Relaxed structures: C2/c Pd5B2(100) on Fm-3m Ag(100)

4 cells of Pd5B2(100) on 13 of Ag(100), with [001] along [015]; the film is strained by +4.9% and −5.0% in the plane and −0.1% along its normal. The learned potential PET-MAD placed the film on the substrate, for up to three pairs of terminations. DFT then relaxed up to 6 Å on each side of the interface, with the rest of the substrate held and the rest of the film rigid, and the same atoms of each slab alone.

The interface (78 Ag, 32 B and 80 Pd atoms), relaxed in r2SCAN+rVV10:
190
Lattice="-8.6606 -5.7737 0 5.7737 -8.6606 0 0 0 38.4" pbc="T T F"
Ag -1.446 -12.989 7.456
Ag -4.333 -10.102 7.456
Ag -1.446 -10.102 7.456
Ag 1.441 -10.102 7.456
Ag -7.22 -7.216 7.456
Ag -4.333 -7.216 7.456
Ag -1.446 -7.216 7.456
Ag 1.441 -7.216 7.456
Ag 4.328 -7.216 7.456
Ag -4.333 -4.329 7.456
Ag -1.446 -4.329 7.456
Ag 1.441 -4.329 7.456
Ag -1.446 -1.442 7.456
Ag -2.889 -11.548 9.463
Ag -0.002 -11.548 9.463
Ag -5.776 -8.661 9.463
Ag -2.889 -8.661 9.463
Ag -0.002 -8.661 9.463
Ag 2.885 -8.661 9.463
Ag -5.775 -5.774 9.463
Ag -2.889 -5.774 9.463
Ag -0.002 -5.774 9.463
Ag 2.885 -5.774 9.463
Ag -2.889 -2.887 9.463
Ag -0.002 -2.887 9.463
Ag -0.002 0 9.463
Ag -1.443 -12.989 11.509
Ag -4.33 -10.102 11.509
Ag -1.443 -10.102 11.509
Ag 1.444 -10.102 11.509
Ag -7.216 -7.215 11.509
Ag -4.33 -7.216 11.509
Ag -1.443 -7.215 11.509
Ag 1.444 -7.215 11.509
Ag 4.331 -7.215 11.509
Ag -4.33 -4.329 11.509
Ag -1.443 -4.329 11.509
Ag 1.444 -4.329 11.509
Ag -1.443 -1.442 11.509
Ag 0.059 -11.559 13.545
Ag -2.892 -11.546 13.515
Ag -2.927 -8.659 13.516
Ag 0.03 -8.687 13.511
Ag -0.026 -5.788 13.546
Ag -0.006 -2.878 13.533
Ag -5.769 -8.66 13.571
Ag 2.908 -8.689 13.57
Ag -8.64 -5.763 13.568
Ag -5.749 -5.766 13.575
Ag -2.929 -5.765 13.558
Ag 2.863 -5.764 13.555
Ag -2.905 -2.876 13.579
Ag -1.42 -10.103 15.434
Ag -1.516 -7.315 15.506
Ag 1.409 -7.312 15.517
Ag 4.338 -7.134 15.528
Ag -1.51 -4.33 15.512
Ag -1.366 -12.896 15.557
Ag -4.312 -10.108 15.615
Ag -7.17 -7.226 15.556
Ag 1.365 -4.321 15.563
Ag -1.383 -1.474 15.607
Ag -4.295 -7.204 15.674
Ag 1.462 -10.164 15.753
Ag -4.36 -4.323 15.78
Ag -0.258 -5.874 17.334
Ag -2.724 -14.317 17.353
Ag -5.808 -8.7 17.488
Ag -2.569 -8.939 17.618
Ag 3.151 -8.528 17.573
Ag 2.459 -5.881 17.619
Ag -2.633 -2.992 17.644
Ag -0.523 -11.235 17.74
Ag -5.781 -5.866 17.811
Ag 0.373 -8.601 17.901
Ag -2.968 -5.797 17.864
Ag 0.105 -2.9 17.922
Ag -3.487 -11.557 17.971
Pd -4.641 -3.867 19.381
Pd -4.155 -7.831 19.461
Pd -1.76 -12.94 19.55
Pd 2.247 -10.03 19.553
Pd -1.382 -7.39 19.583
Pd -0.856 -0.734 19.586
Pd -5.576 -10.169 19.71
Pd 0.425 -5.147 19.709
Pd -0.37 -10.041 20.435
Pd 3.969 -6.959 20.425
Pd -1.668 -3.333 20.429
Pd -3.061 -10.377 20.582
Pd 1.229 -7.591 20.609
Pd -5.959 -6.181 20.643
Pd 1.112 -2.662 20.611
Pd -3.119 -5.666 20.769
B -5.492 -8.299 21.02
B 2.218 -5.785 21.049
B -1.929 -8.717 21.093
B -1.119 -5.314 21.094
B -2.778 -12.441 21.2
B 1.476 -9.584 21.31
B -4.935 -4.511 21.254
B -0.657 -1.703 21.292
Pd 3.42 -9.333 22.143
Pd -8.351 -5.763 22.127
Pd -3.985 -2.879 22.136
Pd -0.874 -12.245 22.155
Pd -3.766 -7.998 22.201
Pd -5.483 -10.103 22.342
Pd -1.13 -7.187 22.285
Pd 0.566 -5.052 22.357
Pd -3.475 -11.896 23.112
Pd -1.779 -9.756 23.094
Pd -6.373 -7.565 23.101
Pd 2.555 -6.878 23.09
Pd -2.04 -4.639 23.128
Pd 0.833 -8.992 23.167
Pd -4.656 -5.426 23.152
Pd -0.341 -2.522 23.151
B -1.759 -11.606 24.308
B 2.58 -8.711 24.317
B -4.658 -7.322 24.302
B 3.456 -5.401 24.348
B -3.736 -3.942 24.337
B 0.606 -1.051 24.314
B -0.901 -8.274 24.36
B -0.322 -4.409 24.38
Pd 4.651 -8.498 24.646
Pd -7.066 -5.003 24.646
Pd 0.316 -11.389 24.653
Pd -4.166 -9.345 24.701
Pd -2.595 -7.041 24.678
Pd 0.154 -6.468 24.717
Pd 1.758 -4.162 24.735
Pd -2.741 -2.107 24.659
Pd -3.407 -11.768 25.826
Pd -1.633 -9.742 25.821
Pd 0.923 -8.881 25.826
Pd -6.294 -7.437 25.826
Pd 2.698 -6.855 25.821
Pd -4.519 -5.411 25.821
Pd -1.964 -4.551 25.826
Pd -0.189 -2.524 25.821
Pd -0.915 -12.195 27.086
Pd -5.398 -10.164 27.085
Pd 3.415 -9.308 27.086
Pd -3.802 -7.865 27.086
Pd -1.068 -7.277 27.085
Pd -8.285 -5.834 27.085
Pd 0.528 -4.978 27.086
Pd -3.955 -2.947 27.085
B 0.081 -10.347 27.188
B -3.311 -9.951 27.182
B 4.412 -7.46 27.188
B 1.02 -7.064 27.182
B -2.806 -6.017 27.188
B -6.197 -5.62 27.182
B 1.525 -3.13 27.188
B -1.867 -2.734 27.182
Pd -3.395 -11.838 28.5
Pd -1.697 -9.695 28.497
Pd 0.935 -8.951 28.5
Pd -6.282 -7.508 28.5
Pd 2.633 -6.808 28.497
Pd -4.584 -5.365 28.497
Pd -1.952 -4.621 28.5
Pd -0.254 -2.478 28.497
Pd 0.357 -11.502 29.602
Pd -4.274 -9.246 29.609
Pd 4.688 -8.615 29.602
Pd -2.529 -7.172 29.602
Pd 0.057 -6.359 29.609
Pd -7.16 -4.916 29.609
Pd 1.801 -4.285 29.602
Pd -2.83 -2.029 29.609
B -3.172 -12.736 30.463
B 1.158 -9.849 30.463
B -2.438 -9.14 30.464
B -6.059 -8.405 30.463
B 1.892 -6.253 30.464
B -1.729 -5.519 30.463
B -5.325 -4.809 30.464
B -0.995 -1.922 30.464
Pd -1.989 -11.108 30.925
Pd -0.483 -8.675 30.928
Pd 2.342 -8.221 30.925
Pd -4.875 -6.778 30.925
Pd 3.848 -5.788 30.928
Pd -3.37 -4.345 30.928
Pd -0.545 -3.891 30.925
Pd 0.961 -1.458 30.928

The strained slab of C2/c Pd5B2(100) alone (32 B and 80 Pd atoms), relaxed in r2SCAN+rVV10:
112
Lattice="-8.6606 -5.7737 0 5.7737 -8.6606 0 0 0 25.6" pbc="T T F"
Pd -1.631 -12.576 7.103
Pd 2.7 -9.689 7.102
Pd -4.529 -8.253 7.101
Pd -1.701 -7.802 7.1
Pd -0.196 -5.366 7.102
Pd 2.632 -4.916 7.099
Pd -4.576 -3.465 7.101
Pd -0.246 -0.58 7.101
Pd -3.193 -10.431 8.166
Pd -0.31 -10.063 8.166
Pd 1.138 -7.545 8.165
Pd 4.021 -7.176 8.166
Pd -6.08 -6.1 8.166
Pd -3.197 -5.733 8.166
Pd -1.749 -3.213 8.166
Pd 1.134 -2.847 8.165
B -2.718 -12.461 8.742
B 1.612 -9.576 8.741
B -2.003 -8.845 8.742
B -5.607 -8.13 8.745
B 2.326 -5.959 8.742
B -1.277 -5.244 8.744
B -4.891 -4.513 8.74
B -0.559 -1.627 8.74
Pd -0.874 -12.305 9.776
Pd -5.478 -10.09 9.773
Pd 3.456 -9.418 9.775
Pd -3.761 -7.974 9.774
Pd -1.147 -7.204 9.773
Pd -8.365 -5.76 9.775
Pd 0.569 -5.087 9.774
Pd -4.035 -2.873 9.775
Pd -3.475 -11.887 10.68
Pd -1.763 -9.765 10.677
Pd 0.855 -9.001 10.68
Pd -6.362 -7.557 10.681
Pd 2.567 -6.878 10.677
Pd -4.65 -5.435 10.676
Pd -2.031 -4.67 10.681
Pd -0.32 -2.548 10.677
B -1.753 -11.628 11.888
B 2.578 -8.741 11.887
B -0.863 -8.273 11.883
B -4.639 -7.297 11.888
B 3.468 -5.386 11.883
B -0.309 -4.411 11.888
B -3.75 -3.942 11.884
B 0.58 -1.055 11.884
Pd 0.318 -11.375 12.225
Pd -4.162 -9.346 12.224
Pd 4.649 -8.488 12.225
Pd -2.568 -7.044 12.224
Pd 0.168 -6.459 12.224
Pd -7.049 -5.016 12.225
Pd 1.762 -4.158 12.224
Pd -2.719 -2.128 12.225
Pd -3.389 -11.76 13.379
Pd -1.615 -9.733 13.374
Pd 0.941 -8.873 13.379
Pd -6.276 -7.429 13.379
Pd 2.716 -6.847 13.374
Pd -4.502 -5.403 13.374
Pd -1.946 -4.542 13.379
Pd -0.171 -2.516 13.374
Pd -0.898 -12.187 14.638
Pd -5.381 -10.156 14.638
Pd 3.433 -9.3 14.638
Pd -3.785 -7.857 14.638
Pd -1.05 -7.269 14.638
Pd -8.268 -5.826 14.638
Pd 0.546 -4.97 14.638
Pd -3.937 -2.939 14.638
B 0.099 -10.339 14.74
B -3.293 -9.943 14.734
B 4.429 -7.452 14.74
B 1.038 -7.056 14.734
B -2.788 -6.009 14.74
B -6.18 -5.612 14.734
B 1.543 -3.122 14.74
B -1.849 -2.726 14.734
Pd -1.679 -9.687 16.05
Pd 2.651 -6.8 16.05
Pd -4.566 -5.357 16.05
Pd -0.236 -2.47 16.05
Pd -3.377 -11.83 16.052
Pd 0.953 -8.943 16.052
Pd -6.264 -7.5 16.052
Pd -1.934 -4.613 16.052
Pd 0.375 -11.494 17.154
Pd -4.256 -9.238 17.161
Pd 4.706 -8.607 17.154
Pd -2.512 -7.164 17.154
Pd 0.075 -6.351 17.161
Pd -7.143 -4.908 17.161
Pd 1.819 -4.277 17.154
Pd -2.812 -2.021 17.161
B -3.154 -12.728 18.015
B 1.176 -9.841 18.015
B -2.42 -9.132 18.016
B -6.041 -8.397 18.015
B 1.91 -6.245 18.016
B -1.711 -5.51 18.015
B -5.307 -4.801 18.016
B -0.977 -1.914 18.016
Pd -4.795 -11.554 18.48
Pd -1.971 -11.1 18.477
Pd -0.465 -8.667 18.48
Pd 2.36 -8.213 18.477
Pd -7.682 -7.223 18.48
Pd -4.857 -6.77 18.477
Pd -3.352 -4.337 18.48
Pd -0.527 -3.883 18.477

The interface (78 Ag, 32 B and 80 Pd atoms), relaxed in r2SCAN+rVV10:
190
Lattice="-8.6606 -5.7737 0 5.7737 -8.6606 0 0 0 38.4" pbc="T T F"
Ag -1.446 -12.989 7.397
Ag -4.333 -10.102 7.397
Ag -1.446 -10.102 7.397
Ag 1.441 -10.102 7.397
Ag -7.22 -7.216 7.397
Ag -4.333 -7.216 7.397
Ag -1.446 -7.216 7.397
Ag 1.441 -7.216 7.397
Ag 4.328 -7.216 7.397
Ag -4.333 -4.329 7.397
Ag -1.446 -4.329 7.397
Ag 1.441 -4.329 7.397
Ag -1.446 -1.442 7.397
Ag -2.889 -11.548 9.405
Ag -0.002 -11.548 9.405
Ag -5.776 -8.661 9.405
Ag -2.889 -8.661 9.405
Ag -0.002 -8.661 9.405
Ag 2.885 -8.661 9.405
Ag -5.775 -5.774 9.405
Ag -2.889 -5.774 9.405
Ag -0.002 -5.774 9.405
Ag 2.885 -5.774 9.405
Ag -2.889 -2.887 9.405
Ag -0.002 -2.887 9.405
Ag -0.002 0 9.405
Ag -1.443 -12.989 11.45
Ag -4.33 -10.102 11.45
Ag -1.443 -10.102 11.45
Ag 1.444 -10.102 11.45
Ag -7.216 -7.215 11.45
Ag -4.33 -7.216 11.45
Ag -1.443 -7.215 11.45
Ag 1.444 -7.215 11.45
Ag 4.331 -7.215 11.45
Ag -4.33 -4.329 11.45
Ag -1.443 -4.329 11.45
Ag 1.444 -4.329 11.45
Ag -1.443 -1.442 11.45
Ag -2.906 -11.56 13.49
Ag -0.023 -11.524 13.5
Ag -2.881 -8.661 13.477
Ag 0.01 -8.661 13.52
Ag 2.839 -8.656 13.459
Ag -5.785 -8.65 13.512
Ag -8.634 -5.79 13.454
Ag -5.749 -5.791 13.504
Ag -2.863 -5.766 13.502
Ag 0.028 -5.776 13.512
Ag 2.85 -5.77 13.498
Ag -2.905 -2.878 13.454
Ag 0.053 -2.893 13.473
Ag 4.256 -7.312 15.446
Ag -1.442 -1.442 15.366
Ag -1.47 -13.074 15.469
Ag -4.388 -10.106 15.455
Ag -1.506 -10.095 15.536
Ag -4.254 -7.247 15.531
Ag -1.391 -7.228 15.498
Ag -4.319 -4.24 15.46
Ag -1.37 -4.237 15.469
Ag 1.447 -10.074 15.599
Ag -7.195 -7.242 15.633
Ag 1.486 -7.204 15.647
Ag 1.409 -4.333 15.675
Ag -3.143 -11.658 17.28
Ag -2.693 -5.638 17.288
Ag -5.601 -8.739 17.512
Ag -0.067 -8.641 17.49
Ag -5.431 -5.67 17.532
Ag -0.357 -11.682 17.557
Ag 3.313 -8.926 17.601
Ag -0.371 -2.588 17.585
Ag -2.829 -8.711 17.842
Ag 0.011 -5.824 17.775
Ag 2.803 -5.794 17.835
Ag -3.365 -2.89 17.834
Ag -8.177 -5.71 17.892
Pd 1.204 -3.816 19.363
Pd 1.683 -7.886 19.451
Pd -1.598 -4.155 19.491
Pd -2.324 -11.035 19.634
Pd 0.245 -10.203 19.633
Pd 4.466 -7.37 19.55
Pd -6.201 -7.15 19.564
Pd -3.468 -6.496 19.595
Pd -4.37 -9.122 20.311
Pd -4.534 -4.086 20.262
Pd 2.883 -10.406 20.42
Pd -0.187 -1.347 20.377
Pd -1.429 -13.447 20.528
Pd -1.637 -8.415 20.479
Pd -0.088 -6.127 20.589
Pd 2.725 -5.568 20.707
B -5.385 -5.865 20.99
B -6.313 -9.222 21.067
B -2.043 -6.449 21.121
B -1.285 -2.927 21.138
B 1.063 -10.926 21.317
B -2.714 -9.998 21.307
B 5.333 -8.063 21.254
B 1.615 -7.168 21.341
Pd -3.633 -11.752 22.086
Pd -0.918 -11.153 22.087
Pd 0.624 -8.842 22.089
Pd 3.371 -8.255 22.064
Pd -2.355 -4.526 22.084
Pd 0.452 -3.895 22.061
Pd -6.618 -7.375 22.153
Pd -3.873 -6.92 22.16
Pd -5.437 -4.823 23.045
Pd -5.365 -9.662 23.078
Pd -1.156 -1.931 23.109
Pd -2.487 -13.996 23.21
Pd 1.85 -11.093 23.23
Pd -2.562 -9.184 23.227
Pd -1.068 -6.759 23.16
Pd 1.737 -6.279 23.263
B -1.334 -12.33 23.791
B 2.983 -9.414 23.807
B -0.591 -8.739 23.811
B 3.746 -5.863 23.781
B 0.061 -5.088 23.799
B -3.527 -4.459 23.844
B 0.803 -1.568 23.836
B -4.284 -8.039 23.867
Pd -3.093 -11.477 24.821
Pd -0.492 -10.688 24.819
Pd 1.238 -8.59 24.821
Pd 3.838 -7.801 24.819
Pd -5.979 -7.146 24.821
Pd -3.379 -6.357 24.819
Pd -1.649 -4.259 24.821
Pd 0.951 -3.47 24.819
Pd -3.969 -8.933 25.749
Pd -1.368 -8.146 25.747
Pd 0.362 -6.046 25.749
Pd 2.963 -5.259 25.747
Pd -6.856 -4.603 25.749
Pd -4.255 -3.815 25.747
Pd -2.525 -1.716 25.749
Pd 0.076 -0.928 25.747
B -0.178 -11.627 26.756
B -3.841 -10.823 26.759
B 4.153 -8.74 26.756
B 0.489 -7.936 26.759
B -3.065 -7.296 26.756
B -6.728 -6.492 26.759
B 1.266 -4.409 26.756
B -2.397 -3.606 26.759
Pd -3.418 -12.829 27.395
Pd -1.867 -10.466 27.395
Pd 0.912 -9.942 27.395
Pd -6.305 -8.499 27.395
Pd 2.463 -7.579 27.395
Pd -4.754 -6.136 27.395
Pd -1.975 -5.612 27.395
Pd -0.424 -3.249 27.395
Pd -0.705 -12.884 28.398
Pd -5.204 -10.824 28.398
Pd 3.626 -9.997 28.398
Pd -3.591 -8.554 28.398
Pd -0.874 -7.937 28.398
Pd -8.091 -6.494 28.398
Pd 0.739 -5.667 28.398
Pd -3.761 -3.607 28.398
B -2.516 -13.386 29.622
B 1.815 -10.499 29.622
B -2.042 -9.411 29.63
B -5.403 -9.056 29.622
B 2.288 -6.524 29.63
B -1.072 -6.169 29.622
B -4.929 -5.08 29.63
B -0.599 -2.193 29.63
Pd -2.915 -11.287 29.985
Pd -0.257 -10.583 29.971
Pd 1.415 -8.4 29.985
Pd 4.074 -7.696 29.971
Pd -5.802 -6.957 29.985
Pd -3.143 -6.252 29.971
Pd -1.472 -4.07 29.985
Pd 1.187 -3.365 29.971
Pd -3.88 -8.863 30.999
Pd -1.28 -8.07 30.998
Pd 0.45 -5.976 30.999
Pd 3.05 -5.184 30.998
Pd -6.767 -4.533 30.999
Pd -4.167 -3.74 30.998
Pd -2.436 -1.646 30.999
Pd 0.163 -0.853 30.998

The strained slab of C2/c Pd5B2(100) alone (32 B and 80 Pd atoms), relaxed in r2SCAN+rVV10:
112
Lattice="-8.6606 -5.7737 0 5.7737 -8.6606 0 0 0 25.6" pbc="T T F"
Pd -2.759 -11.061 7.077
Pd 0.021 -10.542 7.077
Pd 1.573 -8.177 7.077
Pd 4.353 -7.654 7.076
Pd -5.701 -6.753 7.069
Pd -2.907 -6.255 7.068
Pd -1.37 -3.869 7.069
Pd 1.424 -3.366 7.069
Pd -4.388 -8.964 8.048
Pd -0.057 -6.079 8.05
Pd -4.442 -4.193 8.048
Pd -1.494 -13.297 8.069
Pd 2.836 -10.412 8.071
Pd -1.555 -8.516 8.071
Pd 2.775 -5.629 8.071
Pd -0.111 -1.304 8.051
B 0.966 -10.908 8.778
B -2.733 -10.051 8.779
B 5.297 -8.019 8.778
B 1.598 -7.165 8.778
B -1.926 -6.559 8.766
B -5.605 -5.733 8.767
B 2.405 -3.672 8.766
B -1.273 -2.847 8.767
Pd -3.669 -11.764 9.643
Pd -0.976 -11.114 9.642
Pd 0.661 -8.879 9.643
Pd 3.355 -8.227 9.641
Pd -6.565 -7.434 9.642
Pd -3.865 -6.793 9.641
Pd -2.235 -4.547 9.642
Pd 0.465 -3.906 9.641
Pd -2.511 -14.04 10.731
Pd 1.819 -11.154 10.731
Pd -5.397 -9.71 10.72
Pd -2.632 -9.17 10.731
Pd -1.067 -6.823 10.721
Pd 1.699 -6.284 10.731
Pd -5.517 -4.838 10.72
Pd -1.187 -1.951 10.72
B -1.418 -12.329 11.329
B 2.913 -9.442 11.328
B -0.63 -8.819 11.329
B -4.307 -8 11.333
B 3.7 -5.932 11.329
B 0.024 -5.114 11.333
B -3.518 -4.489 11.333
B 0.811 -1.602 11.333
Pd -3.131 -11.507 12.357
Pd -0.531 -10.717 12.356
Pd 1.199 -8.62 12.357
Pd 3.8 -7.83 12.356
Pd -6.018 -7.176 12.357
Pd -3.418 -6.387 12.356
Pd -1.688 -4.289 12.357
Pd 0.913 -3.5 12.356
Pd -4.007 -8.963 13.286
Pd -1.406 -8.176 13.283
Pd 0.323 -6.076 13.286
Pd 2.924 -5.289 13.283
Pd -6.894 -4.633 13.286
Pd -4.293 -3.845 13.283
Pd -2.564 -1.746 13.286
Pd 0.037 -0.958 13.283
B -0.216 -11.656 14.293
B -3.879 -10.853 14.295
B 4.114 -8.77 14.293
B 0.451 -7.966 14.295
B -3.103 -7.326 14.293
B -6.766 -6.522 14.295
B 1.227 -4.439 14.293
B -2.436 -3.635 14.295
Pd -3.457 -12.859 14.931
Pd -1.905 -10.496 14.932
Pd 0.874 -9.972 14.931
Pd -6.344 -8.529 14.931
Pd 2.425 -7.609 14.932
Pd -4.792 -6.165 14.932
Pd -2.013 -5.642 14.931
Pd -0.462 -3.279 14.932
Pd -0.743 -12.914 15.934
Pd -5.243 -10.854 15.934
Pd 3.587 -10.027 15.934
Pd -3.63 -8.584 15.934
Pd -0.913 -7.967 15.934
Pd -8.13 -6.524 15.934
Pd 0.7 -5.697 15.934
Pd -3.799 -3.637 15.934
B -2.554 -13.416 17.159
B 1.776 -10.529 17.159
B -2.081 -9.441 17.166
B -5.441 -9.086 17.159
B 2.249 -6.554 17.166
B -1.111 -6.199 17.159
B -4.968 -5.11 17.166
B -0.637 -2.223 17.166
Pd -2.954 -11.317 17.521
Pd -0.295 -10.613 17.507
Pd 1.377 -8.43 17.521
Pd 4.035 -7.726 17.507
Pd -5.84 -6.987 17.521
Pd -3.182 -6.282 17.507
Pd -1.51 -4.1 17.521
Pd 1.148 -3.395 17.507
Pd -3.918 -8.893 18.535
Pd -1.319 -8.1 18.535
Pd 0.412 -6.006 18.535
Pd 3.012 -5.213 18.535
Pd -6.805 -4.562 18.535
Pd -4.205 -3.77 18.535
Pd -2.475 -1.676 18.535
Pd 0.125 -0.883 18.535

The interface (78 Ag, 32 B and 80 Pd atoms), relaxed in r2SCAN+rVV10:
190
Lattice="-8.6606 -5.7737 0 5.7737 -8.6606 0 0 0 38.4" pbc="T T F"
Ag -1.446 -12.989 7.427
Ag -4.333 -10.102 7.427
Ag -1.446 -10.102 7.427
Ag 1.441 -10.102 7.427
Ag -7.22 -7.216 7.427
Ag -4.333 -7.216 7.427
Ag -1.446 -7.216 7.427
Ag 1.441 -7.216 7.427
Ag 4.328 -7.216 7.427
Ag -4.333 -4.329 7.427
Ag -1.446 -4.329 7.427
Ag 1.441 -4.329 7.427
Ag -1.446 -1.442 7.427
Ag -2.889 -11.548 9.434
Ag -0.002 -11.548 9.434
Ag -5.776 -8.661 9.434
Ag -2.889 -8.661 9.434
Ag -0.002 -8.661 9.434
Ag 2.885 -8.661 9.434
Ag -5.775 -5.774 9.434
Ag -2.889 -5.774 9.434
Ag -0.002 -5.774 9.434
Ag 2.885 -5.774 9.434
Ag -2.889 -2.887 9.434
Ag -0.002 -2.887 9.434
Ag -0.002 0 9.434
Ag -1.443 -12.989 11.48
Ag -4.33 -10.102 11.48
Ag -1.443 -10.102 11.48
Ag 1.444 -10.102 11.48
Ag -7.216 -7.215 11.48
Ag -4.33 -7.216 11.48
Ag -1.443 -7.215 11.48
Ag 1.444 -7.215 11.48
Ag 4.331 -7.215 11.48
Ag -4.33 -4.329 11.48
Ag -1.443 -4.329 11.48
Ag 1.444 -4.329 11.48
Ag -1.443 -1.442 11.48
Ag -2.86 -5.748 13.45
Ag -2.911 -11.58 13.547
Ag -0.019 -11.545 13.52
Ag -5.78 -8.716 13.508
Ag -2.873 -8.693 13.485
Ag 0.036 -8.653 13.498
Ag 5.724 -8.665 13.545
Ag -5.817 -5.774 13.479
Ag 0.046 -5.747 13.504
Ag -0.015 -2.869 13.505
Ag -2.872 -2.831 13.51
Ag 2.906 -8.636 13.57
Ag 2.906 -5.806 13.584
Ag -4.322 -7.207 15.368
Ag -1.409 -7.151 15.421
Ag -4.28 -4.343 15.415
Ag -1.541 -13.047 15.546
Ag -1.405 -10.058 15.511
Ag -7.241 -7.281 15.508
Ag -1.434 -4.259 15.54
Ag -4.3 -10.158 15.583
Ag 1.455 -10.081 15.557
Ag 1.408 -7.244 15.609
Ag 1.397 -4.309 15.581
Ag -1.423 -1.429 15.679
Ag 4.327 -7.278 15.817
Ag 0.014 -11.68 17.303
Ag -2.829 -8.437 17.313
Ag -5.66 -5.874 17.392
Ag -5.663 -8.58 17.502
Ag -0.19 -5.789 17.499
Ag 2.767 -5.716 17.527
Ag -2.979 -5.642 17.586
Ag -2.849 -2.889 17.594
Ag -8.446 -6.022 17.685
Ag -2.672 -11.283 17.757
Ag 2.533 -8.716 17.768
Ag 0.08 -3.06 18.022
Ag -0.221 -8.936 18.106
Pd 4.408 -7.216 19.093
Pd -6.601 -4.622 19.489
Pd 1.043 -11.085 19.634
Pd -3.614 -9.36 19.649
Pd -1.793 -7.034 19.576
Pd 1.062 -6.697 19.64
Pd -1.602 -1.426 19.596
Pd 2.196 -4.12 19.666
B -5.324 -8.154 19.927
B -4.547 -4.499 19.933
B -0.596 -5.353 20.021
B -1.578 -9.023 20.143
B 2.926 -6.026 20.145
Pd -2.502 -4.257 20.099
B 2.211 -9.522 20.156
B 5.667 -8.619 20.24
Pd -7.243 -7.275 20.196
B -2.611 -12.535 20.304
Pd -4.34 -6.456 20.545
Pd -1.434 -10.945 20.986
Pd 0.299 -8.825 21.076
Pd -0.059 -3.68 21.101
Pd -4.083 -11.406 21.318
Pd 2.978 -7.987 21.251
Pd 2.498 -10.612 22.017
Pd -5.116 -8.783 21.974
Pd -2.342 -8.356 22.043
Pd -0.597 -6.217 22.006
Pd -5.023 -4.041 21.979
Pd -1.886 -13.502 22.062
Pd 2.008 -5.393 22.087
Pd -0.669 -1.103 22.084
B 0.255 -4.723 23.247
B -1.081 -11.948 23.266
B -4.948 -10.835 23.341
B 3.247 -9.069 23.29
B -0.634 -8.049 23.287
B -4.014 -7.619 23.349
Pd -3.003 -5.784 23.314
B -3.508 -3.711 23.414
Pd -0.098 -10.129 23.479
B -7.787 -6.595 23.511
Pd -5.717 -6.356 23.463
Pd -1.438 -3.485 23.52
Pd 1.292 -2.879 23.532
Pd -2.812 -10.7 23.603
Pd 1.456 -7.828 23.554
Pd 4.202 -7.187 23.606
Pd -1.964 -13.393 24.732
Pd 2.366 -10.506 24.732
Pd -4.851 -9.063 24.732
Pd -2.298 -8.204 24.727
Pd -0.52 -6.176 24.732
Pd 2.032 -5.317 24.727
Pd -5.185 -3.874 24.727
Pd -0.855 -0.987 24.727
Pd -4.119 -11.502 25.943
Pd -1.387 -10.902 25.942
Pd 0.211 -8.615 25.943
Pd 2.943 -8.015 25.942
Pd -7.006 -7.172 25.943
Pd -4.274 -6.572 25.942
Pd -2.675 -4.285 25.943
Pd 0.056 -3.685 25.942
B 0.71 -10.692 26.221
B -3.115 -9.648 26.226
B 5.04 -7.805 26.221
B 1.215 -6.761 26.226
B -2.177 -6.361 26.221
B -6.002 -5.318 26.226
B 2.154 -3.474 26.221
B -1.672 -2.431 26.226
Pd -1.921 -13.234 27.435
Pd 2.41 -10.347 27.435
Pd -4.807 -8.904 27.435
Pd -2.146 -8.205 27.433
Pd -0.477 -6.017 27.435
Pd 2.184 -5.318 27.433
Pd -5.033 -3.875 27.433
Pd -0.702 -0.988 27.433
Pd -2.867 -10.713 28.318
Pd -0.182 -10.05 28.32
Pd 1.464 -7.826 28.318
Pd 4.148 -7.163 28.32
Pd -5.754 -6.382 28.318
Pd -3.069 -5.72 28.32
Pd -1.423 -3.495 28.318
Pd 1.261 -2.833 28.32
B -2.859 -12.521 29.628
B 1.471 -9.634 29.628
B -1.846 -9.347 29.625
B -5.746 -8.191 29.628
B 2.484 -6.46 29.625
B -1.416 -5.304 29.628
B -4.733 -5.017 29.625
B -0.403 -2.13 29.625
Pd -0.771 -12.447 29.896
Pd -5.305 -10.336 29.9
Pd 3.559 -9.56 29.896
Pd -3.658 -8.117 29.896
Pd -0.975 -7.449 29.9
Pd -8.192 -6.005 29.9
Pd 0.673 -5.23 29.896
Pd -3.862 -3.119 29.9
Pd -2.726 -10.715 30.954
Pd -0.129 -9.919 30.957
Pd 1.605 -7.828 30.954
Pd 4.201 -7.033 30.957
Pd -5.612 -6.385 30.954
Pd -3.016 -5.589 30.957
Pd -1.282 -3.498 30.954
Pd 1.314 -2.702 30.957
